Relaxed structures from a DFT study of Mg on W's site in free-standing monolayer 2H-WSe2

They can include metastable forms and reference structures, such as a clean host or a free molecule. Learned potentials proposed many of the starting structures, and made any amorphous part.

A slab (MgSe72W35, charge -1, net moment 1 μB), relaxed in HSE06:
108
Lattice="19.7233 0 0 -9.8616 17.0809 0 0 0 19" pbc="T T F"
Se 6.575 1.898 7.84
Se 9.861 1.9 7.838
Se 13.145 1.898 7.839
Se 0.001 2.02 7.833
Se 4.93 4.747 7.839
Se 8.217 4.745 7.84
Se 11.504 4.745 7.84
Se 14.791 4.748 7.839
Se -1.654 4.806 7.824
Se 1.654 4.811 7.82
Se -3.291 7.607 7.834
Se -0.001 7.616 7.836
Se 3.29 7.608 7.835
Se 6.575 7.591 7.838
Se 9.861 7.592 7.84
Se 13.147 7.591 7.838
Se -4.919 10.427 7.835
Se -1.639 10.441 7.834
Se 1.639 10.441 7.834
Se 4.918 10.428 7.835
Se 8.216 10.437 7.839
Se 11.506 10.438 7.84
Se -6.522 13.243 7.821
Se 6.522 13.243 7.821
Se -3.265 13.272 7.837
Se 0 13.28 7.834
Se 3.266 13.273 7.837
Se -8.099 16.064 7.828
Se -4.868 16.107 7.821
Se -1.628 16.127 7.835
Se 1.628 16.127 7.834
Se 4.872 16.11 7.825
Se 8.112 16.069 7.834
Se 3.267 1.885 7.868
Se 16.45 1.89 7.861
Se 9.862 13.309 7.868
W 9.862 0 9.5
W 4.933 2.85 9.5
W 8.219 2.846 9.5
W 11.503 2.846 9.5
W 14.788 2.849 9.5
W -1.659 2.949 9.5
W 1.647 2.961 9.5
W -3.295 5.722 9.5
W 0.001 5.729 9.5
W 3.294 5.723 9.5
W 6.573 5.695 9.5
W 9.861 5.694 9.5
W 13.148 5.696 9.5
W -4.931 8.54 9.5
W 4.93 8.541 9.5
W 8.216 8.54 9.5
W 11.507 8.54 9.5
W -1.646 8.554 9.5
W 1.645 8.554 9.5
W -6.553 11.368 9.5
W -3.276 11.378 9.5
W 0 11.387 9.5
W 3.276 11.379 9.5
W 6.552 11.367 9.5
W 9.86 11.384 9.5
W -8.123 14.168 9.501
W -4.899 14.216 9.5
W -1.63 14.229 9.5
W 1.631 14.229 9.5
W 4.901 14.215 9.5
W 8.121 14.174 9.501
W -6.47 17.031 9.501
W 6.478 17.042 9.5
Mg -9.848 17.073 9.5
W -3.259 17.072 9.5
W 3.258 17.073 9.5
Se 3.267 1.885 11.133
Se 16.45 1.89 11.139
Se 9.862 13.309 11.133
Se 6.575 1.898 11.16
Se 9.861 1.9 11.162
Se 13.145 1.898 11.16
Se 0.001 2.021 11.167
Se 4.93 4.747 11.161
Se 8.218 4.745 11.16
Se 11.504 4.745 11.16
Se 14.791 4.748 11.16
Se -1.654 4.806 11.175
Se 1.654 4.811 11.18
Se -3.291 7.607 11.165
Se -0.001 7.616 11.163
Se 3.29 7.608 11.165
Se 6.575 7.591 11.162
Se 9.861 7.592 11.16
Se 13.147 7.591 11.162
Se -4.919 10.427 11.165
Se -1.639 10.441 11.166
Se 1.639 10.441 11.166
Se 4.918 10.427 11.165
Se 8.216 10.437 11.161
Se 11.506 10.438 11.16
Se -6.522 13.243 11.179
Se 6.522 13.243 11.18
Se -3.265 13.272 11.164
Se 0 13.28 11.166
Se 3.266 13.273 11.164
Se -8.099 16.064 11.173
Se -4.868 16.107 11.179
Se -1.628 16.127 11.165
Se 1.628 16.127 11.165
Se 4.872 16.11 11.176
Se 8.113 16.069 11.167

A slab (MgSe72W35, charge -2, net moment 2 μB), relaxed in r2SCAN+rVV10:
108
Lattice="19.7951 0 0 -9.8975 17.143 0 0 0 19" pbc="T T F"
Se 6.593 1.899 7.837
Se 9.898 1.901 7.835
Se 13.202 1.899 7.837
Se 0.002 2.036 7.831
Se -1.657 4.834 7.812
Se 1.658 4.836 7.811
Se 4.943 4.756 7.837
Se 8.245 4.756 7.839
Se 11.55 4.756 7.839
Se 14.853 4.756 7.837
Se -3.303 7.638 7.832
Se 0 7.649 7.833
Se 3.304 7.638 7.833
Se 6.597 7.613 7.837
Se 9.898 7.612 7.836
Se 13.198 7.613 7.836
Se -4.941 10.47 7.829
Se -1.646 10.482 7.831
Se 1.647 10.482 7.831
Se 4.941 10.47 7.83
Se 8.244 10.466 7.84
Se 11.551 10.467 7.84
Se -6.576 13.306 7.834
Se -3.285 13.32 7.834
Se 0.001 13.328 7.83
Se 3.286 13.32 7.835
Se 6.576 13.306 7.836
Se 9.897 13.317 7.833
Se -8.16 16.139 7.829
Se 8.163 16.14 7.832
Se -4.891 16.163 7.813
Se -1.636 16.181 7.834
Se 1.638 16.181 7.834
Se 4.893 16.163 7.817
Se 3.264 1.88 7.874
Se 16.53 1.88 7.873
W 8.247 2.848 9.5
W 11.548 2.849 9.5
W 4.945 2.852 9.5
W 14.85 2.851 9.501
W -1.651 2.988 9.501
W 1.649 2.992 9.501
W -3.301 5.744 9.5
W 3.302 5.744 9.5
W 6.593 5.71 9.5
W 9.898 5.708 9.5
W 13.203 5.71 9.5
W 0.001 5.756 9.5
W -4.948 8.576 9.499
W -1.651 8.589 9.499
W 1.652 8.589 9.5
W 4.949 8.576 9.501
W 8.247 8.56 9.501
W 11.549 8.561 9.5
W -6.575 11.409 9.5
W -3.292 11.419 9.499
W 0 11.43 9.5
W 3.293 11.419 9.501
W 6.576 11.409 9.502
W 9.897 11.419 9.501
W 8.233 14.212 9.503
W 11.563 14.212 9.502
W -4.92 14.275 9.5
W -1.639 14.275 9.5
W 1.64 14.275 9.501
W 4.921 14.274 9.502
W -6.51 17.06 9.501
W -3.277 17.129 9.5
W 0.001 17.138 9.5
W 3.278 17.129 9.501
W 6.513 17.064 9.502
Mg 9.899 17.134 9.502
Se 3.264 1.88 11.127
Se 16.53 1.882 11.13
Se 6.594 1.899 11.163
Se 9.898 1.901 11.165
Se 13.201 1.899 11.164
Se 0.001 2.037 11.171
Se -1.657 4.835 11.188
Se 1.658 4.837 11.189
Se 4.943 4.756 11.163
Se 8.246 4.756 11.161
Se 11.55 4.756 11.161
Se 14.853 4.757 11.163
Se -3.303 7.638 11.167
Se 0 7.649 11.166
Se 3.303 7.638 11.167
Se 6.597 7.613 11.164
Se 9.898 7.612 11.164
Se 13.199 7.613 11.163
Se -4.94 10.469 11.17
Se -1.646 10.481 11.168
Se 1.646 10.481 11.169
Se 4.941 10.469 11.172
Se 8.244 10.466 11.163
Se 11.552 10.466 11.162
Se -6.575 13.305 11.167
Se -3.285 13.319 11.166
Se 0 13.327 11.17
Se 3.285 13.319 11.168
Se 6.576 13.305 11.169
Se 9.898 13.316 11.171
Se -8.158 16.139 11.175
Se 8.162 16.14 11.174
Se -4.89 16.162 11.188
Se -1.637 16.181 11.166
Se 1.637 16.181 11.167
Se 4.892 16.164 11.187

A slab (MgSe72W35, charge -2), relaxed in r2SCAN+rVV10:
108
Lattice="19.7951 0 0 -9.8975 17.143 0 0 0 19" pbc="T T F"
Se 6.596 1.902 7.837
Se 9.896 1.902 7.837
Se 13.196 1.902 7.838
Se -0.002 2.039 7.839
Se -1.665 4.826 7.824
Se 1.661 4.826 7.824
Se 4.946 4.759 7.837
Se 8.246 4.759 7.838
Se 11.546 4.759 7.839
Se 14.845 4.759 7.838
Se -3.303 7.634 7.832
Se -0.002 7.644 7.832
Se 3.299 7.634 7.831
Se 6.596 7.616 7.837
Se 9.896 7.617 7.838
Se 13.195 7.616 7.838
Se -4.937 10.463 7.831
Se -1.646 10.477 7.832
Se 1.642 10.477 7.831
Se 4.933 10.464 7.83
Se 8.246 10.474 7.837
Se 11.546 10.474 7.837
Se -6.551 13.287 7.824
Se -3.278 13.318 7.832
Se -0.002 13.325 7.831
Se 3.274 13.318 7.832
Se 6.547 13.288 7.824
Se -8.132 16.12 7.838
Se 8.128 16.12 7.838
Se -4.888 16.167 7.824
Se -1.636 16.181 7.831
Se 1.632 16.181 7.831
Se 4.883 16.167 7.823
Se 3.275 1.889 7.858
Se 16.516 1.89 7.859
Se 9.896 13.354 7.857
Mg 19.793 -0.001 9.498
W 4.943 2.853 9.5
W 8.246 2.853 9.501
W 11.545 2.853 9.501
W 14.848 2.853 9.501
W -1.658 2.957 9.5
W 1.654 2.956 9.499
W -3.309 5.745 9.501
W 3.305 5.745 9.5
W 6.595 5.713 9.5
W 9.896 5.712 9.501
W 13.196 5.713 9.501
W -0.002 5.755 9.5
W -4.947 8.571 9.501
W -1.652 8.584 9.501
W 1.648 8.584 9.501
W 4.943 8.571 9.5
W 8.245 8.569 9.5
W 11.547 8.569 9.501
W -6.575 11.403 9.5
W -3.289 11.418 9.501
W -0.002 11.427 9.501
W 3.285 11.418 9.5
W 6.571 11.403 9.5
W 9.896 11.43 9.5
W -8.168 14.227 9.499
W 8.164 14.227 9.499
W -4.914 14.262 9.5
W -1.638 14.277 9.501
W 1.635 14.277 9.501
W 4.91 14.262 9.5
W -6.51 17.095 9.499
W -3.269 17.131 9.5
W -0.002 17.137 9.501
W 3.265 17.131 9.501
W 6.505 17.095 9.499
Se 3.275 1.889 11.141
Se 16.517 1.889 11.141
Se 9.895 13.355 11.142
Se 6.595 1.902 11.164
Se 9.895 1.902 11.165
Se 13.196 1.902 11.164
Se -0.002 2.038 11.159
Se -1.664 4.825 11.177
Se 1.661 4.825 11.176
Se 4.946 4.759 11.163
Se 8.245 4.759 11.163
Se 11.546 4.759 11.164
Se 14.846 4.759 11.164
Se -3.303 7.634 11.171
Se -0.002 7.644 11.169
Se 3.299 7.634 11.17
Se 6.596 7.617 11.164
Se 9.895 7.617 11.163
Se 13.195 7.617 11.165
Se -4.937 10.464 11.171
Se -1.646 10.477 11.171
Se 1.643 10.477 11.17
Se 4.933 10.464 11.17
Se 8.246 10.475 11.163
Se 11.545 10.475 11.163
Se -6.551 13.288 11.175
Se -3.278 13.318 11.169
Se -0.002 13.325 11.171
Se 3.275 13.318 11.169
Se 6.547 13.288 11.175
Se -8.133 16.12 11.16
Se 8.129 16.12 11.16
Se -4.888 16.167 11.176
Se -1.636 16.182 11.17
Se 1.632 16.181 11.17
Se 4.884 16.167 11.176

A slab (MgSe72W35, charge -2, net moment 2 μB), relaxed in HSE06:
108
Lattice="19.7233 0 0 -9.8616 17.0809 0 0 0 19" pbc="T T F"
Se 6.57 1.894 7.839
Se 9.862 1.896 7.839
Se 13.154 1.894 7.841
Se 0.001 2.04 7.832
Se 4.925 4.742 7.84
Se 8.216 4.74 7.842
Se 11.509 4.74 7.842
Se 14.8 4.741 7.842
Se -1.651 4.823 7.815
Se 1.652 4.825 7.814
Se -3.291 7.614 7.837
Se 0 7.626 7.837
Se 3.291 7.614 7.836
Se 6.573 7.587 7.84
Se 9.862 7.585 7.839
Se 13.151 7.587 7.84
Se -4.923 10.434 7.833
Se -1.641 10.447 7.835
Se 1.641 10.447 7.835
Se 4.923 10.434 7.833
Se 8.213 10.428 7.842
Se 11.51 10.428 7.843
Se -6.554 13.26 7.838
Se -3.275 13.274 7.838
Se 0 13.282 7.834
Se 3.275 13.274 7.838
Se 6.554 13.259 7.839
Se 9.862 13.264 7.834
Se -8.129 16.081 7.832
Se -4.873 16.105 7.815
Se -1.631 16.125 7.837
Se 1.632 16.125 7.838
Se 4.874 16.106 7.819
Se 8.125 16.078 7.829
Se 3.253 1.875 7.877
Se 16.471 1.874 7.88
W 4.929 2.844 9.499
W 8.218 2.84 9.499
W 11.506 2.84 9.5
W 14.796 2.843 9.501
W -1.644 2.986 9.501
W 1.645 2.988 9.5
W -3.29 5.727 9.501
W 0.001 5.741 9.501
W 3.291 5.728 9.5
W 6.569 5.691 9.499
W 9.862 5.689 9.5
W 13.155 5.691 9.501
W -4.931 8.547 9.501
W 4.931 8.547 9.5
W 8.217 8.529 9.5
W 11.507 8.529 9.5
W -1.646 8.561 9.501
W 1.646 8.561 9.5
W -6.552 11.37 9.5
W -3.281 11.38 9.5
W 0 11.392 9.5
W 3.281 11.381 9.5
W 6.552 11.369 9.5
W 9.862 11.375 9.5
W -4.904 14.226 9.5
W -1.634 14.226 9.5
W 1.634 14.226 9.501
W 4.903 14.224 9.501
W 8.208 14.156 9.501
W 11.516 14.156 9.5
W -6.484 17.001 9.499
W 6.487 17 9.502
W -3.266 17.069 9.499
W 0 17.078 9.5
W 3.266 17.069 9.501
Mg 9.858 17.067 9.5
Se 3.253 1.875 11.121
Se 16.472 1.874 11.123
Se 6.57 1.894 11.159
Se 9.862 1.896 11.161
Se 13.154 1.894 11.161
Se 0.002 2.04 11.169
Se 4.925 4.742 11.159
Se 8.216 4.74 11.157
Se 11.508 4.74 11.158
Se 14.799 4.742 11.16
Se -1.65 4.824 11.186
Se 1.652 4.825 11.186
Se -3.291 7.614 11.164
Se 0 7.626 11.164
Se 3.292 7.614 11.164
Se 6.573 7.587 11.16
Se 9.862 7.585 11.161
Se 13.151 7.587 11.16
Se -4.923 10.435 11.167
Se -1.641 10.447 11.166
Se 1.641 10.447 11.165
Se 4.923 10.434 11.167
Se 8.213 10.427 11.158
Se 11.51 10.428 11.158
Se -6.554 13.26 11.163
Se -3.275 13.274 11.163
Se 0 13.282 11.166
Se 3.274 13.274 11.163
Se 6.554 13.258 11.163
Se 9.862 13.264 11.167
Se -8.128 16.081 11.168
Se -4.874 16.106 11.184
Se -1.632 16.125 11.162
Se 1.631 16.125 11.163
Se 4.874 16.105 11.184
Se 8.127 16.077 11.174

A slab (MgSe72W35, charge -2), relaxed in HSE06:
108
Lattice="19.7233 0 0 -9.8616 17.0809 0 0 0 19" pbc="T T F"
Se 6.575 1.898 7.839
Se 9.863 1.898 7.839
Se 13.151 1.897 7.84
Se 0.001 2.042 7.842
Se 4.931 4.746 7.838
Se 8.219 4.744 7.839
Se 11.507 4.744 7.84
Se 14.794 4.743 7.84
Se -1.657 4.812 7.826
Se 1.658 4.812 7.826
Se -3.29 7.609 7.833
Se 0 7.619 7.833
Se 3.289 7.61 7.832
Se 6.575 7.591 7.839
Se 9.862 7.591 7.839
Se 13.149 7.591 7.839
Se -4.918 10.428 7.833
Se -1.639 10.442 7.833
Se 1.638 10.442 7.833
Se 4.916 10.428 7.833
Se 8.217 10.437 7.84
Se 11.506 10.438 7.84
Se -6.527 13.242 7.829
Se 6.524 13.239 7.829
Se -3.266 13.272 7.834
Se -0.001 13.28 7.833
Se 3.264 13.271 7.834
Se -8.096 16.06 7.839
Se -4.869 16.111 7.826
Se -1.628 16.125 7.833
Se 1.627 16.125 7.834
Se 4.866 16.109 7.828
Se 8.093 16.058 7.843
Se 3.269 1.887 7.859
Se 16.46 1.883 7.865
Se 9.861 13.305 7.86
W 4.93 2.847 9.498
W 8.22 2.846 9.499
W 11.505 2.845 9.499
W 14.796 2.845 9.5
W 1.655 2.948 9.499
W -1.647 2.951 9.5
W -3.295 5.727 9.499
W 0 5.739 9.499
W 3.297 5.729 9.498
W 6.575 5.695 9.498
W 9.862 5.693 9.499
W 13.15 5.694 9.499
W -4.928 8.543 9.499
W 4.927 8.543 9.499
W 8.217 8.539 9.499
W 11.507 8.539 9.499
W -1.644 8.556 9.499
W 1.644 8.556 9.499
W -6.549 11.363 9.499
W -3.276 11.379 9.499
W -0.001 11.388 9.499
W 3.274 11.379 9.499
W 6.548 11.361 9.5
W 9.861 11.388 9.5
W -8.141 14.174 9.5
W -4.894 14.214 9.499
W -1.631 14.227 9.499
W 1.63 14.227 9.499
W 4.892 14.211 9.501
W 8.137 14.172 9.501
W -6.483 17.04 9.499
W 6.482 17.031 9.501
Mg -9.858 17.077 9.5
W -3.255 17.071 9.499
W 0 17.077 9.499
W 3.254 17.071 9.5
Se 3.269 1.887 11.138
Se 16.461 1.884 11.137
Se 9.861 13.305 11.141
Se 6.575 1.898 11.158
Se 9.862 1.898 11.159
Se 13.15 1.897 11.16
Se 0.002 2.043 11.157
Se 4.931 4.746 11.158
Se 8.218 4.744 11.158
Se 11.506 4.744 11.158
Se 14.794 4.744 11.159
Se -1.656 4.813 11.172
Se 1.659 4.812 11.171
Se -3.289 7.61 11.165
Se 0 7.619 11.164
Se 3.289 7.609 11.165
Se 6.575 7.591 11.159
Se 9.862 7.591 11.159
Se 13.149 7.591 11.159
Se -4.917 10.428 11.166
Se -1.639 10.442 11.165
Se 1.638 10.441 11.165
Se 4.916 10.427 11.166
Se 8.217 10.437 11.159
Se 11.506 10.437 11.159
Se -6.527 13.242 11.171
Se 6.524 13.238 11.172
Se -3.265 13.272 11.164
Se -0.001 13.279 11.165
Se 3.263 13.271 11.165
Se -8.094 16.061 11.161
Se -4.869 16.112 11.171
Se -1.628 16.125 11.165
Se 1.626 16.125 11.165
Se 4.865 16.109 11.174
Se 8.094 16.057 11.159

A slab (MgSe72W35, charge -2), relaxed in HSE06:
108
Lattice="19.7233 0 0 -9.8616 17.0809 0 0 0 19" pbc="T T F"
Se 6.572 1.894 7.84
Se 9.862 1.896 7.839
Se 13.153 1.895 7.841
Se 0.001 2.034 7.837
Se 4.926 4.742 7.84
Se 8.217 4.741 7.842
Se 11.508 4.741 7.842
Se 14.798 4.742 7.841
Se -1.652 4.82 7.816
Se 1.653 4.821 7.816
Se -3.291 7.612 7.836
Se 0 7.624 7.836
Se 3.291 7.613 7.835
Se 6.573 7.588 7.84
Se 9.862 7.586 7.839
Se 13.151 7.587 7.84
Se -4.921 10.433 7.833
Se -1.64 10.445 7.835
Se 1.641 10.445 7.835
Se 4.922 10.433 7.832
Se 8.214 10.43 7.842
Se 11.51 10.43 7.842
Se -6.549 13.256 7.837
Se -3.272 13.273 7.837
Se 0 13.281 7.834
Se 3.273 13.273 7.837
Se 6.549 13.256 7.837
Se 9.862 13.271 7.837
Se -8.119 16.075 7.831
Se -4.871 16.105 7.818
Se -1.63 16.124 7.837
Se 1.631 16.125 7.837
Se 4.871 16.106 7.82
Se 8.118 16.075 7.832
Se 3.257 1.875 7.875
Se 16.467 1.875 7.876
W 4.929 2.843 9.499
W 8.218 2.841 9.5
W 11.506 2.841 9.5
W 14.795 2.844 9.501
W -1.648 2.979 9.5
W 1.648 2.979 9.5
W -3.291 5.727 9.5
W 0.001 5.739 9.5
W 3.292 5.727 9.5
W 6.57 5.691 9.5
W 9.862 5.69 9.5
W 13.154 5.691 9.5
W -4.93 8.546 9.5
W 4.93 8.546 9.5
W 8.217 8.531 9.5
W 11.507 8.531 9.5
W -1.645 8.559 9.5
W 1.646 8.559 9.5
W -6.551 11.368 9.5
W -3.28 11.38 9.5
W 0 11.391 9.5
W 3.28 11.38 9.5
W 6.551 11.367 9.5
W 9.862 11.378 9.5
W -4.9 14.222 9.5
W -1.633 14.226 9.5
W 1.634 14.226 9.5
W 4.901 14.223 9.501
W 8.197 14.161 9.5
W 11.528 14.16 9.5
W -6.483 17.006 9.499
W 6.484 17.007 9.501
W -3.263 17.07 9.5
W 0 17.078 9.5
W 3.263 17.07 9.501
Mg 9.862 17.062 9.5
Se 3.257 1.875 11.124
Se 16.467 1.875 11.126
Se 6.571 1.894 11.16
Se 9.862 1.896 11.161
Se 13.152 1.895 11.16
Se 0.002 2.035 11.164
Se 4.926 4.742 11.159
Se 8.216 4.741 11.158
Se 11.508 4.741 11.158
Se 14.798 4.742 11.16
Se -1.651 4.821 11.184
Se 1.653 4.821 11.183
Se -3.291 7.613 11.164
Se 0 7.624 11.163
Se 3.291 7.613 11.164
Se 6.573 7.587 11.16
Se 9.862 7.586 11.16
Se 13.151 7.588 11.16
Se -4.921 10.433 11.167
Se -1.64 10.445 11.165
Se 1.64 10.445 11.165
Se 4.922 10.433 11.167
Se 8.214 10.43 11.158
Se 11.51 10.43 11.158
Se -6.549 13.256 11.163
Se -3.272 13.273 11.163
Se 0 13.281 11.166
Se 3.272 13.273 11.163
Se 6.55 13.256 11.163
Se 9.862 13.271 11.163
Se -8.119 16.075 11.167
Se -4.871 16.106 11.181
Se -1.63 16.124 11.163
Se 1.63 16.124 11.164
Se 4.871 16.106 11.182
Se 8.12 16.075 11.169

A slab (MgSe72W35, charge +2), relaxed in rev-vdW-DF2:
108
Lattice="19.8263 0 0 -9.9132 17.1701 0 0 0 19" pbc="T T F"
Se 3.282 1.894 7.837
Se 6.613 1.913 7.815
Se 9.913 1.913 7.809
Se 13.213 1.913 7.815
Se 16.544 1.895 7.837
Se 0 2.046 7.819
Se -1.67 4.843 7.799
Se 1.669 4.843 7.799
Se 4.963 4.77 7.815
Se 8.263 4.771 7.818
Se 11.563 4.771 7.818
Se 14.863 4.77 7.815
Se -3.312 7.647 7.814
Se 3.311 7.647 7.814
Se 6.614 7.628 7.809
Se 9.913 7.629 7.818
Se 13.212 7.628 7.809
Se 0 7.655 7.815
Se -4.947 10.478 7.814
Se -1.648 10.495 7.81
Se 1.648 10.495 7.81
Se 4.946 10.478 7.814
Se 8.263 10.487 7.815
Se 11.563 10.487 7.815
Se -6.553 13.302 7.799
Se -3.283 13.342 7.815
Se 0 13.349 7.81
Se 3.283 13.342 7.815
Se 6.553 13.303 7.799
Se 9.913 13.38 7.837
Se -8.14 16.146 7.818
Se 8.14 16.147 7.819
Se -4.884 16.194 7.799
Se -1.635 16.214 7.814
Se 1.635 16.214 7.814
Se 4.884 16.194 7.8
Mg 0 -0.001 9.5
W 6.634 0.003 9.5
W 9.913 0.012 9.5
W 13.192 0.003 9.5
W 4.955 2.86 9.5
W 8.265 2.859 9.5
W 11.561 2.859 9.5
W 14.872 2.86 9.5
W -1.664 2.978 9.5
W 1.664 2.979 9.5
W 3.32 5.744 9.5
W 6.609 5.728 9.5
W 9.913 5.723 9.5
W 13.217 5.728 9.5
W 16.506 5.744 9.5
W 0 5.752 9.5
W -1.655 8.599 9.5
W 1.655 8.599 9.5
W 4.967 8.579 9.5
W 8.256 8.582 9.5
W 11.57 8.582 9.5
W 14.859 8.579 9.5
W -3.294 11.436 9.5
W 0 11.447 9.5
W 3.294 11.437 9.5
W 6.599 11.423 9.5
W 9.913 11.449 9.5
W 13.227 11.422 9.5
W -8.164 14.24 9.499
W 8.164 14.24 9.501
W -4.931 14.294 9.5
W -1.638 14.304 9.5
W 1.638 14.304 9.5
W 4.931 14.294 9.5
W -6.501 17.12 9.5
W 6.501 17.121 9.5
Se 3.282 1.895 11.163
Se 6.613 1.913 11.185
Se 9.913 1.913 11.191
Se 13.213 1.913 11.185
Se 16.544 1.895 11.163
Se 0 2.046 11.181
Se -1.67 4.843 11.201
Se 1.669 4.843 11.201
Se 4.963 4.77 11.184
Se 8.263 4.77 11.182
Se 11.563 4.771 11.182
Se 14.863 4.77 11.185
Se -3.312 7.647 11.186
Se 3.311 7.647 11.186
Se 6.613 7.628 11.191
Se 9.913 7.629 11.182
Se 13.213 7.628 11.191
Se 0 7.655 11.185
Se -4.946 10.478 11.186
Se -1.648 10.495 11.19
Se 1.648 10.495 11.19
Se 4.946 10.478 11.186
Se 8.263 10.487 11.185
Se 11.563 10.487 11.185
Se -6.554 13.302 11.201
Se -3.283 13.342 11.185
Se 0 13.349 11.19
Se 3.283 13.342 11.185
Se 6.553 13.302 11.201
Se 9.913 13.38 11.163
Se -8.14 16.147 11.182
Se 8.141 16.147 11.182
Se -4.884 16.194 11.201
Se -1.635 16.214 11.186
Se 1.634 16.214 11.186
Se 4.884 16.194 11.201

A slab (MgSe72W35, charge +1, net moment 1 μB), relaxed in rev-vdW-DF2:
108
Lattice="19.8263 0 0 -9.9132 17.1701 0 0 0 19" pbc="T T F"
Se 3.271 1.895 7.846
Se 6.61 1.91 7.816
Se 9.913 1.911 7.813
Se 13.216 1.91 7.815
Se 16.554 1.896 7.844
Se 0.001 2.069 7.817
Se 4.96 4.767 7.818
Se 8.261 4.768 7.819
Se 11.564 4.769 7.819
Se 14.866 4.768 7.818
Se -1.668 4.853 7.797
Se 1.669 4.854 7.796
Se 6.612 7.627 7.813
Se 9.913 7.626 7.817
Se 13.214 7.627 7.813
Se -3.313 7.651 7.815
Se 0 7.661 7.817
Se 3.313 7.651 7.815
Se -4.947 10.482 7.813
Se -1.649 10.498 7.812
Se 1.649 10.498 7.812
Se 4.947 10.482 7.813
Se 8.26 10.482 7.816
Se 11.566 10.482 7.817
Se -6.568 13.311 7.81
Se -3.286 13.342 7.815
Se 3.286 13.342 7.814
Se 6.568 13.311 7.81
Se 0 13.35 7.812
Se 9.914 13.351 7.825
Se -8.155 16.154 7.819
Se -4.889 16.194 7.799
Se -1.637 16.213 7.816
Se 1.637 16.213 7.816
Se 4.889 16.195 7.8
Se 8.156 16.155 7.819
Mg 0.001 0.008 9.502
W 6.632 0.001 9.5
W 9.913 0.007 9.5
W 13.194 0.002 9.5
W 4.955 2.857 9.5
W 8.263 2.858 9.5
W 11.564 2.858 9.5
W 14.871 2.856 9.5
W -1.661 2.996 9.5
W 1.659 2.998 9.5
W -3.317 5.749 9.5
W 3.317 5.749 9.5
W 6.607 5.726 9.5
W 9.913 5.721 9.5
W 13.219 5.726 9.5
W 0 5.759 9.5
W -1.657 8.602 9.5
W 1.657 8.602 9.5
W 4.965 8.584 9.5
W 8.259 8.578 9.5
W 11.567 8.578 9.5
W 14.861 8.584 9.5
W -6.595 11.42 9.5
W -3.297 11.439 9.5
W 0 11.448 9.5
W 3.298 11.439 9.5
W 6.595 11.42 9.5
W 9.913 11.436 9.5
W -8.207 14.238 9.5
W 8.207 14.239 9.5
W -4.929 14.297 9.5
W -1.641 14.303 9.5
W 1.642 14.303 9.5
W 4.929 14.296 9.5
W -6.517 17.102 9.5
W 6.519 17.104 9.499
Se 3.271 1.895 11.154
Se 6.61 1.91 11.185
Se 9.913 1.911 11.187
Se 13.216 1.91 11.184
Se 16.554 1.896 11.155
Se 0 2.07 11.183
Se 4.96 4.768 11.182
Se 8.262 4.768 11.181
Se 11.565 4.768 11.181
Se 14.866 4.767 11.182
Se -1.668 4.853 11.203
Se 1.668 4.854 11.204
Se 6.612 7.628 11.187
Se 9.913 7.626 11.183
Se 13.214 7.627 11.187
Se -3.313 7.651 11.185
Se 0 7.661 11.183
Se 3.313 7.651 11.185
Se -4.947 10.482 11.187
Se -1.649 10.498 11.188
Se 1.65 10.499 11.188
Se 4.948 10.482 11.187
Se 8.26 10.482 11.184
Se 11.566 10.482 11.183
Se -6.568 13.311 11.19
Se -3.286 13.342 11.185
Se 3.287 13.343 11.185
Se 6.568 13.311 11.189
Se 0 13.351 11.188
Se 9.913 13.351 11.175
Se -8.153 16.153 11.182
Se -4.889 16.194 11.201
Se -1.637 16.213 11.184
Se 1.637 16.213 11.184
Se 4.89 16.195 11.199
Se 8.156 16.154 11.181
